Relaxed structures from a DFT study of interstitial O in amorphous InGaZnO4 of low density (4.75 g/cm³)

They can include metastable forms and reference structures, such as a clean host or a free molecule. Learned potentials proposed many of the starting structures, and made any amorphous part.

A periodic cell (Ga24In24O97Zn24), relaxed in r2SCAN:
169
Lattice="13.8357 0 0 0 13.8357 0 0 0 13.8357" pbc="T T T"
O 8.58 8.573 0.136
O 13.32 10.208 0.212
O 5.363 11.454 0.224
O 6.975 5.237 0.264
In 2.863 7.33 0.407
Zn 1.39 10.57 0.52
O 11.755 7.882 0.594
O 3.03 9.523 0.604
O 10.249 11.279 0.681
O 0.845 7.463 0.764
Zn 8.688 4.593 0.914
Ga 8.678 10.279 0.978
O 9.777 6.109 1.271
In 11.555 9.815 1.305
O 8.801 2.788 1.525
Zn 5.79 5.597 1.642
Zn 8.082 13.397 1.625
O 13.272 5.382 1.818
O 4.176 6.748 1.843
Zn 8.563 7.552 1.939
Zn 11.574 6.267 1.988
O 7.636 11.425 1.953
Ga 5.821 11.803 1.96
O 6.119 13.611 2.136
O 9.603 9.257 2.45
O 1.257 10.861 2.509
Zn 0.631 6.713 2.586
O 7.057 6.724 2.681
O 4.761 4.404 2.983
O 8.823 0.411 3.211
Ga 8.489 2.268 3.202
O 12.095 10.451 3.208
O 4.625 11.248 3.188
Ga 2.83 11 3.449
O 6.687 2.323 3.543
Ga 3.855 5.939 3.478
Ga 13.821 10.013 3.528
Ga 5.984 0.631 3.719
O 11.231 6.794 3.836
O 0.166 8.192 3.773
O 2.123 6.275 4.03
O 4.421 1.375 4.296
Ga 5.109 3.189 4.33
O 3.119 9.391 4.314
In 10.319 10.082 4.282
Ga 6.612 7.021 4.41
O 9.22 3.123 4.716
O 6.503 8.816 4.67
O 2.386 12.341 4.691
Zn 9.698 6.946 4.846
Zn 4.909 9.871 4.773
Ga 8.63 13.307 4.778
O 4.927 6.448 4.933
Zn 12.674 7.165 4.943
O 8.867 11.5 4.905
Zn 3.297 0.129 5.207
O 8.068 6.088 5.218
O 6.833 13.605 5.188
In 1.757 8.255 5.341
O 0.379 10.25 5.372
O 1.731 1.314 5.54
O 3.622 3.806 5.534
O 12.508 2.253 5.611
Ga 8.082 4.286 5.626
O 9.308 8.753 5.572
O 13.362 13.159 5.584
O 6.307 3.869 5.72
Zn 1.879 5.372 5.741
O 9.997 0.217 5.78
Zn 10.51 2.12 5.791
Ga 0.976 11.969 5.776
In 7.616 10.053 5.862
Ga 0.001 1.067 6.017
O 0.374 6.75 6.145
O 11.303 10.741 6.099
O 5.794 10.998 6.155
In 11.422 12.719 6.318
Ga 2.502 2.687 6.466
Zn 13.045 3.86 6.513
O 11.743 8.023 6.541
Ga 5.94 12.75 6.631
In 4.988 5.17 6.721
Zn 12.787 9.718 6.724
O 1.103 3.923 6.862
O 11.719 5.122 6.935
O 4.35 13.595 6.859
O 2.601 8.886 7.161
O 3.041 5.806 7.341
O 8.69 4.266 7.397
In 10.035 8.731 7.64
O 1.246 11.879 7.567
O 10.602 2.482 7.769
In 12.875 6.796 7.843
O 5.617 6.956 7.755
O 13.826 1.152 7.92
O 7.993 9.645 7.931
O 3.058 2.026 8.067
Ga 10.483 4.306 8.05
O 7.095 12.786 8.091
Zn 11.98 1.412 8.22
Zn 1.488 10.045 8.243
In 3.693 7.616 8.326
O 11.766 13.289 8.309
O 8.973 7.111 8.39
O 13.598 9.084 8.356
O 5.373 3.906 8.478
In 7.377 3.597 8.821
In 1.746 4.994 8.831
In 3.617 13.82 8.767
In 7.054 7.899 8.874
In 0.237 13.143 8.881
O 10.925 10.07 9.029
Zn 7.869 11.147 9.086
O 13.624 5.327 9.163
Ga 4.051 2.948 9.31
O 3.936 11.779 9.331
O 11.765 7.431 9.544
Ga 7.741 13.725 9.527
O 7.498 1.704 9.675
O 2.337 6.837 9.746
O 10.687 4.781 9.786
Ga 12.414 9.172 9.842
In 11.101 11.997 9.826
O 4.917 8.566 9.883
O 9.065 12.512 9.963
O 1.943 13.591 10.002
O 2.074 10.016 10.12
Ga 4.876 10.441 10.103
O 13.246 11.684 10.074
O 4.623 1.414 10.157
O 2.883 3.99 10.251
O 7.712 4.919 10.325
In 9.295 6.345 10.301
O 6.647 10.678 10.496
In 12.38 5.826 10.814
O 7.695 7.747 10.865
O 0.989 9.377 10.901
Ga 6.184 1.475 11.111
In 2.45 11.892 11.087
O 6.678 13.545 11.126
Ga 1.643 7.665 11.195
Ga 4.959 7.583 11.577
O 12.268 9.437 11.638
O 5.108 5.764 11.662
Zn 3.305 5.035 11.819
O 4.256 11.007 11.822
O 0.102 6.939 11.939
O 11.394 12.478 11.858
O 10.489 6.346 11.991
In 6.914 4.619 12.193
O 3.192 7.826 12.201
In 13.164 11.271 12.174
Zn 7.612 9.016 12.295
In 6.379 11.882 12.264
O 6.549 2.542 12.482
O 12.58 4.541 12.5
Zn 10.719 4.379 12.627
O 9.027 3.747 12.841
O 5.679 8.765 12.801
O 1.281 11.788 12.761
O 8.13 10.955 12.885
In 9.664 12.433 12.874
Zn 13.183 8.364 13.151
O 2.271 5.343 13.343
Ga 4.408 9.988 13.405
Zn 10.096 7.362 13.528
Zn 8.312 2.053 13.559
O 8.537 0.119 13.676
In 0.216 5.497 13.698

A periodic cell (Ga24In24O97Zn24), relaxed in HSE06:
169
Lattice="13.8357 0 0 0 13.8357 0 0 0 13.8357" pbc="T T T"
O 8.583 8.583 0.128
O 13.309 10.226 0.192
O 5.367 11.459 0.201
O 6.968 5.217 0.268
In 2.857 7.321 0.406
Zn 1.383 10.594 0.512
O 11.753 7.903 0.592
O 3.015 9.518 0.562
O 10.248 11.272 0.693
O 0.856 7.441 0.769
Zn 8.691 4.591 0.91
Ga 8.679 10.276 0.982
O 9.777 6.114 1.265
In 11.561 9.822 1.298
O 8.815 2.796 1.546
Zn 5.784 5.595 1.647
Zn 8.081 13.392 1.64
O 13.269 5.379 1.803
O 4.155 6.734 1.843
Zn 8.549 7.549 1.918
O 7.62 11.42 1.932
Ga 5.809 11.808 1.941
Zn 11.566 6.253 2.006
O 6.115 13.606 2.145
O 9.595 9.264 2.453
O 1.254 10.852 2.51
Zn 0.637 6.701 2.587
O 7.045 6.734 2.683
O 4.748 4.398 2.99
O 4.609 11.223 3.148
O 8.815 0.415 3.224
Ga 8.491 2.272 3.214
O 12.093 10.421 3.2
O 6.689 2.328 3.548
Ga 3.853 5.933 3.485
Ga 13.82 10.005 3.528
Ga 2.82 11.006 3.455
Ga 5.989 0.641 3.719
O 0.172 8.187 3.78
O 11.236 6.75 3.861
O 2.13 6.276 4.049
O 4.426 1.376 4.293
Ga 5.104 3.19 4.335
O 3.109 9.412 4.34
In 10.308 10.101 4.269
Ga 6.615 7.008 4.415
O 9.212 3.121 4.729
O 6.502 8.799 4.698
Zn 4.921 9.875 4.747
O 2.371 12.352 4.681
Ga 8.628 13.309 4.787
O 4.936 6.429 4.936
Zn 9.709 6.952 4.875
O 8.853 11.498 4.895
Zn 12.675 7.176 4.951
Zn 3.285 0.144 5.207
O 8.075 6.077 5.212
O 6.835 13.617 5.191
In 1.757 8.257 5.342
O 0.372 10.255 5.365
O 1.726 1.328 5.555
O 12.519 2.26 5.588
O 3.624 3.802 5.55
Ga 8.08 4.282 5.642
O 9.321 8.77 5.574
O 13.36 13.167 5.578
O 6.304 3.875 5.722
O 10.007 0.207 5.774
Zn 10.524 2.115 5.78
Zn 1.885 5.378 5.763
Ga 0.966 11.972 5.766
In 7.617 10.05 5.855
Ga 13.831 1.072 6.015
O 11.309 10.762 6.063
O 5.812 11.014 6.125
O 0.38 6.764 6.158
In 11.432 12.724 6.313
Ga 2.497 2.695 6.482
Zn 13.044 3.858 6.504
O 11.737 8.026 6.557
Ga 5.933 12.758 6.623
In 4.99 5.162 6.729
Zn 12.773 9.726 6.721
O 1.104 3.927 6.879
O 4.338 13.583 6.86
O 11.729 5.124 6.955
O 2.595 8.858 7.169
O 8.688 4.255 7.416
O 3.053 5.788 7.363
In 10.027 8.733 7.64
O 1.22 11.872 7.556
O 10.632 2.495 7.756
In 12.878 6.797 7.843
O 5.616 6.945 7.779
O 13.8 1.134 7.916
O 7.98 9.638 7.919
O 3.075 2.023 8.069
Ga 10.488 4.306 8.056
O 7.067 12.801 8.093
Zn 1.49 10.039 8.239
Zn 11.951 1.376 8.259
In 3.694 7.604 8.328
O 11.744 13.271 8.301
O 8.979 7.124 8.406
O 13.587 9.105 8.356
O 5.389 3.896 8.482
In 7.382 3.599 8.842
In 1.752 4.998 8.849
In 3.634 13.823 8.771
In 7.06 7.896 8.867
In 0.253 13.146 8.876
O 10.922 10.073 9.013
Zn 7.842 11.153 9.065
O 13.641 5.353 9.17
Ga 4.06 2.945 9.31
O 3.945 11.795 9.345
O 11.786 7.428 9.544
Ga 7.743 13.728 9.519
O 7.5 1.704 9.674
O 2.343 6.837 9.745
O 10.688 4.788 9.789
Ga 12.401 9.172 9.829
In 11.092 11.994 9.824
O 4.898 8.565 9.887
O 9.068 12.513 9.901
O 1.955 13.586 9.988
O 2.066 10.038 10.126
Ga 4.858 10.437 10.109
O 13.232 11.738 10.083
O 4.636 1.412 10.156
O 2.893 3.988 10.247
In 9.286 6.336 10.306
O 7.722 4.901 10.354
O 6.629 10.683 10.486
In 12.39 5.833 10.809
O 7.699 7.752 10.844
O 1.033 9.384 10.894
Ga 6.194 1.465 11.114
In 2.453 11.908 11.089
O 6.705 13.545 11.136
Ga 1.646 7.662 11.191
Ga 4.949 7.572 11.572
O 12.281 9.467 11.614
O 5.114 5.756 11.675
Zn 3.315 5.007 11.842
O 4.247 11.014 11.82
O 0.106 6.953 11.942
O 11.369 12.467 11.854
O 10.488 6.347 11.979
In 6.907 4.601 12.208
O 3.189 7.779 12.206
In 13.159 11.294 12.162
In 6.386 11.874 12.247
Zn 7.605 9.01 12.293
O 6.553 2.536 12.479
O 12.598 4.551 12.48
Zn 10.73 4.37 12.591
O 1.268 11.812 12.745
O 5.667 8.768 12.783
O 9.042 3.737 12.851
O 8.139 10.972 12.873
In 9.674 12.434 12.907
Zn 13.169 8.379 13.135
O 2.261 5.321 13.352
Ga 4.407 9.995 13.396
Zn 10.108 7.355 13.53
Zn 8.341 2.051 13.577
O 8.578 0.123 13.703
In 0.22 5.49 13.697

A periodic cell (Ga24In24O97Zn24, charge -1, net moment 1 μB), relaxed in r2SCAN:
169
Lattice="13.8357 0 0 0 13.8357 0 0 0 13.8357" pbc="T T T"
O 8.562 8.525 0.171
O 5.258 11.427 0.204
O 6.961 5.207 0.273
O 13.26 10.207 0.32
In 2.857 7.291 0.42
O 11.742 7.855 0.628
Zn 1.369 10.513 0.605
O 10.18 11.218 0.649
O 3.021 9.47 0.66
O 0.832 7.452 0.784
Zn 8.678 4.559 0.923
Ga 8.627 10.232 1.005
O 9.765 6.071 1.323
In 11.489 9.784 1.362
O 8.729 2.757 1.545
Zn 8.002 13.357 1.635
Zn 5.772 5.537 1.663
O 13.271 5.368 1.824
O 4.142 6.662 1.863
O 7.559 11.374 1.942
Ga 5.74 11.749 1.941
Zn 11.575 6.247 2.023
Zn 8.545 7.515 1.98
O 6.05 13.551 2.168
O 9.579 9.229 2.493
Zn 0.63 6.684 2.626
O 1.257 10.829 2.562
O 7.017 6.705 2.694
O 4.75 4.333 3.013
O 8.812 0.359 3.193
Ga 8.434 2.208 3.219
O 4.6 11.174 3.211
O 12.072 10.441 3.256
Ga 3.82 5.857 3.505
Ga 2.807 10.964 3.544
O 6.635 2.232 3.568
Ga 13.805 10.012 3.581
Ga 5.921 0.544 3.772
O 0.145 8.176 3.784
O 11.218 6.782 3.874
O 2.087 6.205 4.032
O 4.377 1.288 4.39
Ga 5.071 3.106 4.366
Ga 6.575 6.967 4.431
O 3.121 9.338 4.395
In 10.351 10.014 4.355
O 9.18 3.055 4.736
O 6.479 8.758 4.73
Zn 9.659 6.872 4.846
Zn 4.912 9.853 4.812
O 2.394 12.256 4.804
Ga 8.651 13.248 4.759
O 8.883 11.438 4.904
O 4.901 6.379 4.953
Zn 12.653 7.222 4.978
O 8.037 6.012 5.208
O 6.865 13.539 5.189
Zn 3.24 0.073 5.413
In 1.703 8.292 5.427
O 0.405 10.211 5.396
O 1.664 1.364 5.494
O 3.602 3.771 5.554
O 9.29 8.684 5.578
O 12.487 2.184 5.673
O 6.282 3.792 5.748
Ga 8.053 4.218 5.66
O 13.341 13.101 5.651
O 10.012 0.151 5.762
Zn 10.499 2.056 5.795
Zn 1.819 5.384 5.769
In 7.618 10.016 5.872
Ga 1.007 11.945 5.99
Ga 13.834 0.993 6.138
O 0.351 6.757 6.181
O 11.278 10.663 6.23
O 5.814 10.981 6.195
In 11.422 12.658 6.365
Ga 2.45 2.681 6.477
Zn 13.005 3.791 6.555
O 11.783 8.08 6.586
In 4.963 5.095 6.742
Ga 6.024 12.733 6.682
O 1.064 3.931 6.899
Zn 12.891 9.804 6.928
O 11.69 5.073 6.993
O 4.507 13.654 6.957
O 2.538 8.814 7.298
O 1.773 13.193 7.269
O 8.64 4.258 7.437
O 3.02 5.76 7.361
In 10.04 8.746 7.63
O 0.476 11.295 7.722
O 10.487 2.434 7.78
O 5.631 6.882 7.766
In 12.807 6.77 7.876
O 8.008 9.624 7.943
O 13.699 1.191 8.034
O 2.976 1.971 8.065
Ga 10.437 4.253 8.096
O 7.229 12.754 8.105
Zn 11.857 1.371 8.277
O 8.98 7.085 8.342
In 3.713 7.523 8.36
O 11.684 13.254 8.359
O 5.33 3.842 8.518
O 13.503 8.823 8.568
Zn 1.435 9.778 8.559
In 3.436 13.661 8.72
In 7.341 3.571 8.872
In 1.726 4.96 8.858
In 7.073 7.848 8.866
In 0.228 13.129 8.897
O 10.859 10.052 9.137
Zn 7.911 11.109 9.125
O 13.621 5.378 9.209
O 3.647 11.487 9.207
Ga 3.998 2.839 9.308
O 11.553 7.346 9.611
Ga 7.738 13.688 9.6
O 7.466 1.669 9.712
O 10.69 4.707 9.839
O 2.448 6.722 9.883
O 4.931 8.498 9.888
Ga 12.238 9.056 9.947
In 11.112 11.996 9.913
Ga 4.801 10.378 10.035
O 9.05 12.474 10.127
O 1.904 13.41 10.13
O 4.559 1.314 10.157
O 2.839 3.907 10.249
O 7.718 4.944 10.334
In 9.36 6.358 10.272
O 13.233 11.788 10.252
O 6.547 10.721 10.414
O 1.742 9.59 10.453
O 7.787 7.784 10.835
In 12.407 5.843 10.861
In 2.257 11.577 11.044
Ga 6.105 1.436 11.115
Ga 1.701 7.873 11.113
O 6.644 13.516 11.171
Ga 4.932 7.57 11.595
Zn 3.24 5.094 11.717
O 5.088 5.76 11.672
O 12.386 9.437 11.697
O 4.184 10.921 11.77
O 0.168 7.092 11.868
O 10.478 6.316 12.031
O 11.321 12.489 11.961
In 6.898 4.608 12.191
In 6.27 11.816 12.235
O 3.195 7.894 12.25
Zn 7.61 8.958 12.323
In 13.074 11.34 12.326
O 6.518 2.532 12.46
O 12.599 4.575 12.524
Zn 10.707 4.367 12.598
O 5.681 8.749 12.803
O 1.247 11.651 12.831
In 9.526 12.39 12.849
O 9.027 3.706 12.863
O 8.026 10.897 12.88
Zn 13.222 8.361 13.24
O 2.266 5.349 13.313
Ga 4.338 9.928 13.376
Zn 8.26 2.026 13.566
Zn 10.085 7.315 13.575
O 8.464 0.095 13.697
In 0.233 5.516 13.708

A periodic cell (Ga24In24O97Zn24, charge -1, net moment 1 μB), relaxed in HSE06:
169
Lattice="13.8357 0 0 0 13.8357 0 0 0 13.8357" pbc="T T T"
O 8.565 8.53 0.168
O 5.274 11.427 0.19
O 6.962 5.184 0.275
O 13.252 10.215 0.298
In 2.843 7.282 0.41
O 11.743 7.866 0.632
O 2.999 9.464 0.607
Zn 1.362 10.546 0.596
O 10.181 11.209 0.683
O 0.832 7.417 0.784
Zn 8.69 4.547 0.91
Ga 8.632 10.218 1.025
O 9.765 6.068 1.319
In 11.499 9.782 1.359
O 8.756 2.755 1.56
Zn 5.766 5.539 1.66
Zn 8.007 13.348 1.655
O 13.267 5.353 1.821
O 4.121 6.652 1.851
O 7.549 11.363 1.932
Ga 5.736 11.752 1.932
Zn 11.566 6.225 2.046
Zn 8.53 7.5 1.959
O 6.053 13.545 2.176
O 9.575 9.227 2.5
Zn 0.637 6.667 2.631
O 1.25 10.825 2.563
O 7 6.715 2.696
O 4.739 4.33 3.01
O 8.806 0.362 3.211
Ga 8.446 2.214 3.229
O 4.581 11.155 3.176
O 12.068 10.411 3.252
Ga 3.818 5.854 3.5
Ga 2.795 10.97 3.548
O 6.647 2.247 3.567
Ga 13.803 10.003 3.582
Ga 5.938 0.563 3.764
O 0.152 8.172 3.791
O 11.226 6.726 3.902
O 2.091 6.191 4.035
In 10.332 10.04 4.345
O 4.388 1.299 4.364
Ga 5.071 3.114 4.364
Ga 6.578 6.956 4.436
O 3.106 9.356 4.411
O 9.179 3.058 4.748
O 6.476 8.742 4.756
Zn 4.917 9.852 4.786
O 2.376 12.27 4.793
Ga 8.647 13.255 4.776
O 4.906 6.363 4.948
Zn 9.676 6.885 4.888
O 8.862 11.441 4.9
Zn 12.656 7.227 4.986
O 8.046 6.007 5.202
O 6.863 13.56 5.194
Zn 3.241 0.09 5.371
In 1.695 8.31 5.438
O 0.396 10.218 5.394
O 1.666 1.367 5.522
O 3.612 3.76 5.57
O 9.299 8.707 5.582
O 13.337 13.115 5.649
O 12.501 2.199 5.658
O 6.284 3.805 5.744
Ga 8.056 4.22 5.673
O 10.022 0.145 5.761
Zn 10.515 2.057 5.792
Zn 1.827 5.392 5.782
In 7.611 10.014 5.869
Ga 0.992 11.954 5.975
Ga 13.827 1.005 6.136
O 0.362 6.777 6.193
O 11.283 10.686 6.193
O 5.824 10.998 6.16
In 11.431 12.666 6.366
Ga 2.449 2.688 6.495
Zn 13.009 3.8 6.556
O 11.763 8.068 6.598
In 4.965 5.09 6.745
Ga 6.004 12.743 6.669
O 1.071 3.939 6.913
Zn 12.871 9.803 6.909
O 4.478 13.641 6.947
O 11.7 5.081 7.019
O 2.546 8.816 7.295
O 1.77 13.192 7.283
O 3.036 5.755 7.369
O 8.64 4.246 7.454
In 10.03 8.741 7.633
O 0.521 11.339 7.721
O 10.521 2.451 7.773
O 5.633 6.877 7.782
In 12.815 6.783 7.881
O 7.992 9.614 7.932
O 13.675 1.166 8.033
O 2.985 1.972 8.075
Ga 10.445 4.258 8.107
O 7.183 12.765 8.106
Zn 11.831 1.338 8.317
In 3.719 7.529 8.344
O 8.985 7.092 8.359
O 11.649 13.238 8.356
O 5.343 3.834 8.518
O 13.498 8.841 8.551
Zn 1.434 9.784 8.555
In 3.447 13.666 8.729
In 7.343 3.577 8.89
In 1.735 4.986 8.868
In 7.08 7.842 8.864
In 0.228 13.133 8.913
O 10.858 10.049 9.117
Zn 7.879 11.117 9.101
O 13.634 5.398 9.21
O 3.673 11.51 9.231
Ga 4.002 2.845 9.311
O 11.571 7.344 9.615
Ga 7.731 13.692 9.587
O 7.459 1.67 9.709
O 2.42 6.771 9.83
O 10.689 4.71 9.851
O 4.919 8.495 9.893
Ga 12.238 9.058 9.929
In 11.088 11.987 9.908
Ga 4.798 10.37 10.051
O 9.044 12.477 10.06
O 1.912 13.403 10.123
O 4.561 1.323 10.165
O 2.853 3.93 10.243
O 13.197 11.824 10.247
In 9.357 6.353 10.28
O 7.728 4.927 10.36
O 6.542 10.717 10.419
O 1.745 9.613 10.459
O 7.793 7.786 10.821
In 12.427 5.859 10.858
Ga 6.108 1.428 11.118
Ga 1.698 7.884 11.097
In 2.276 11.589 11.053
O 6.654 13.514 11.174
Ga 4.917 7.552 11.589
O 5.092 5.743 11.689
O 12.399 9.45 11.671
Zn 3.258 5.041 11.773
O 4.186 10.922 11.778
O 0.175 7.104 11.864
O 10.482 6.315 12.023
O 11.296 12.457 11.959
In 6.896 4.586 12.203
O 3.181 7.832 12.239
In 6.288 11.813 12.226
Zn 7.601 8.954 12.324
In 13.072 11.341 12.304
O 6.52 2.523 12.46
Zn 10.716 4.351 12.535
O 12.618 4.581 12.5
O 5.666 8.737 12.791
O 1.231 11.679 12.813
O 9.045 3.687 12.864
O 8.04 10.909 12.874
In 9.545 12.38 12.903
Zn 13.215 8.361 13.231
O 2.253 5.311 13.342
Ga 4.349 9.931 13.377
Zn 8.288 2.017 13.58
Zn 10.099 7.304 13.58
O 8.497 0.088 13.722
In 0.232 5.489 13.72

A periodic cell (Ga24In24O97Zn24, charge -2), relaxed in r2SCAN:
169
Lattice="13.8357 0 0 0 13.8357 0 0 0 13.8357" pbc="T T T"
O 8.563 8.522 0.162
O 5.25 11.438 0.199
O 6.971 5.204 0.267
O 13.268 10.21 0.325
In 2.857 7.287 0.414
O 11.739 7.858 0.635
O 3.024 9.462 0.648
Zn 1.38 10.524 0.613
O 10.175 11.215 0.631
O 0.831 7.449 0.775
Zn 8.685 4.551 0.921
Ga 8.626 10.23 0.993
O 9.767 6.066 1.329
In 11.492 9.794 1.359
O 8.722 2.75 1.551
Zn 7.995 13.349 1.635
Zn 5.779 5.537 1.655
O 13.27 5.37 1.819
O 4.142 6.647 1.852
O 7.55 11.368 1.924
Ga 5.731 11.746 1.943
Zn 11.578 6.256 2.029
Zn 8.554 7.519 1.978
O 6.046 13.545 2.188
O 9.582 9.231 2.483
Zn 0.635 6.687 2.627
O 1.271 10.841 2.564
O 7.014 6.722 2.679
O 4.774 4.327 3
O 8.821 0.346 3.186
Ga 8.437 2.191 3.226
O 4.598 11.158 3.21
O 12.072 10.454 3.254
Ga 3.818 5.836 3.495
O 6.64 2.216 3.579
Ga 13.811 10.037 3.588
Ga 2.802 10.973 3.582
Ga 5.904 0.535 3.798
O 0.14 8.189 3.766
O 11.224 6.784 3.881
O 2.08 6.171 3.996
O 4.371 1.297 4.415
Ga 5.078 3.105 4.368
Ga 6.577 6.968 4.419
O 3.127 9.325 4.399
In 10.348 10.016 4.352
O 9.192 3.031 4.745
O 6.477 8.756 4.733
Zn 9.66 6.87 4.847
Zn 4.911 9.854 4.82
Ga 8.654 13.233 4.754
O 4.904 6.381 4.934
O 8.849 11.418 4.851
O 2.412 12.235 4.858
Zn 12.658 7.261 4.978
O 8.04 5.998 5.183
O 6.872 13.53 5.194
O 1.638 1.494 5.381
O 0.424 10.213 5.388
Zn 3.168 0.106 5.468
O 3.624 3.817 5.53
In 1.677 8.35 5.457
O 9.285 8.675 5.568
O 6.293 3.796 5.75
Ga 8.066 4.207 5.658
O 13.375 13.089 5.661
O 10.018 0.116 5.753
Zn 10.509 2.018 5.816
O 12.497 2.104 5.769
Zn 1.812 5.428 5.76
In 7.617 10.017 5.869
Ga 1.048 11.939 6.111
Ga 0.109 0.945 6.215
O 0.353 6.786 6.178
O 11.227 10.658 6.233
O 5.815 10.98 6.209
Ga 2.453 2.726 6.428
In 11.47 12.655 6.356
Zn 13.019 3.741 6.566
O 11.793 8.088 6.604
In 4.972 5.114 6.733
Ga 6.03 12.736 6.696
O 1.07 3.974 6.894
O 11.705 5.039 7.007
Zn 12.875 9.826 6.971
O 4.539 13.684 6.961
O 1.759 13.314 7.226
O 2.522 8.846 7.327
O 8.655 4.264 7.433
O 3.026 5.783 7.353
In 10.043 8.763 7.618
O 0.316 11.201 7.722
O 10.455 2.396 7.808
O 5.628 6.912 7.751
In 12.803 6.753 7.883
O 8.016 9.638 7.94
O 2.993 2.038 8.023
O 13.721 1.204 8.1
Ga 10.45 4.217 8.104
O 7.262 12.758 8.103
Zn 11.883 1.376 8.261
O 8.974 7.097 8.322
O 11.686 13.25 8.35
In 3.703 7.541 8.359
O 5.351 3.878 8.518
Zn 1.36 9.769 8.584
In 3.36 13.682 8.644
O 13.507 8.696 8.654
In 1.729 4.958 8.842
In 0.267 13.078 8.842
In 7.357 3.577 8.869
In 7.075 7.86 8.86
O 10.877 10.04 9.148
Zn 7.926 11.118 9.129
O 13.62 5.356 9.217
O 3.627 11.486 9.191
Ga 4.013 2.861 9.287
O 11.493 7.307 9.637
Ga 7.755 13.692 9.603
O 7.477 1.674 9.71
O 10.685 4.676 9.851
O 2.446 6.719 9.882
O 4.929 8.504 9.888
In 11.145 11.995 9.906
Ga 12.22 9.004 9.975
Ga 4.79 10.389 10.013
O 4.559 1.343 10.144
O 9.065 12.475 10.149
O 1.909 13.42 10.132
O 2.849 3.92 10.239
O 7.731 4.952 10.332
In 9.382 6.37 10.252
O 13.258 11.804 10.275
O 6.538 10.731 10.395
O 1.738 9.595 10.472
O 7.807 7.798 10.822
In 12.406 5.816 10.861
In 2.257 11.591 11.035
Ga 6.099 1.444 11.099
Ga 1.684 7.871 11.102
O 6.652 13.526 11.17
Ga 4.921 7.575 11.588
Zn 3.236 5.108 11.704
O 5.093 5.766 11.673
O 12.371 9.426 11.717
O 4.188 10.926 11.762
O 0.158 7.08 11.868
O 10.465 6.294 12.042
O 11.326 12.479 11.964
In 6.905 4.608 12.184
O 3.184 7.88 12.242
In 6.259 11.819 12.22
Zn 7.606 8.956 12.315
In 13.085 11.333 12.326
O 6.518 2.532 12.454
O 12.597 4.556 12.529
Zn 10.701 4.352 12.586
O 5.677 8.749 12.799
O 1.261 11.652 12.838
In 9.516 12.383 12.819
O 9.026 3.687 12.866
O 8.013 10.894 12.868
Zn 13.225 8.359 13.25
O 2.265 5.34 13.309
Ga 4.336 9.936 13.369
Zn 8.251 2.014 13.568
Zn 10.088 7.309 13.575
O 8.461 0.085 13.696
In 0.232 5.514 13.704
